Relaxed structures: P4/mmm MnIr(112) on Pm-3m SrTiO3(110)

1 cell of MnIr(112) on 1 of SrTiO3(110), with [1-10] along [001]; the film is strained by +4.6% and +1.1% in the plane and −3.1% along its normal. The learned potential PET-MAD placed the film on the substrate, for up to three pairs of terminations. DFT then relaxed up to 6 Å on each side of the interface, with the rest of the substrate held and the rest of the film rigid, and the same atoms of each slab alone.

The interface (9 Ir, 9 Mn, 21 O, 7 Sr and 7 Ti atoms), relaxed in r2SCAN+rVV10:
53
Lattice="3.902 0 0 0 5.5182 0 0 0 44.8" pbc="T T F"
O 1.954 4.438 7.137
O 0.002 2.602 8.043
Sr 0.001 0.075 8.219
Ti 1.952 3.034 8.166
O 1.952 1.203 9.456
O 1.95 3.964 9.716
Ti 1.953 0.065 10.943
Sr 0.001 2.793 10.99
O 0 5.502 10.951
O 1.951 1.38 12.336
O 1.951 4.139 12.336
Sr 0 0 13.716
O 0 2.759 13.716
Ti 1.951 2.759 13.716
O 1.951 1.38 15.095
O 1.951 4.139 15.095
O 0 0 16.475
Ti 1.951 0 16.475
Sr 0 2.759 16.475
O 1.951 1.38 17.854
O 1.951 4.139 17.854
Sr 0 0 19.234
O 0 2.759 19.234
Ti 1.951 2.759 19.234
O 1.948 4.184 20.542
O 1.95 1.415 20.677
Ti 1.964 0.003 21.998
Sr 0.006 2.749 21.957
O 3.899 5.493 21.996
O 1.949 3.92 23.18
O 1.948 1.178 23.52
O 3.898 2.638 24.713
Ti 1.962 2.847 24.698
Sr 0.004 0.055 24.752
O 1.952 4.418 25.7
Mn 1.943 4.372 27.534
Ir 1.94 1.649 27.599
Mn 3.892 0.298 28.75
Ir 3.893 3.044 28.747
Mn 1.942 1.797 30.133
Ir 1.941 4.54 30.09
Ir 3.892 0.488 31.389
Mn 3.892 3.266 31.36
Ir 1.941 1.981 32.716
Mn 1.941 4.74 32.716
Mn 3.892 0.697 33.99
Ir 3.892 3.456 33.99
Mn 1.941 2.173 35.264
Ir 1.941 4.932 35.264
Ir 3.892 0.89 36.539
Mn 3.892 3.649 36.539
Ir 1.941 2.365 37.813
Mn 1.941 5.124 37.813

The strained slab of P4/mmm MnIr(112) alone (9 Ir and 9 Mn atoms), relaxed in r2SCAN+rVV10:
18
Lattice="3.902 0 0 0 5.5182 0 0 0 24" pbc="T T F"
Mn 1.939 4.311 6.792
Ir 1.939 1.583 6.955
Ir 3.89 3.01 8.04
Mn 3.89 0.251 8.068
Mn 1.939 1.759 9.409
Ir 1.939 4.523 9.395
Ir 3.89 0.47 10.698
Mn 3.89 3.241 10.657
Ir 1.939 1.956 12
Mn 1.939 4.715 12
Mn 3.89 0.673 13.274
Ir 3.89 3.432 13.274
Mn 1.939 2.149 14.549
Ir 1.939 4.908 14.549
Ir 3.89 0.865 15.823
Mn 3.89 3.625 15.823
Ir 1.939 2.341 17.097
Mn 1.939 5.1 17.097
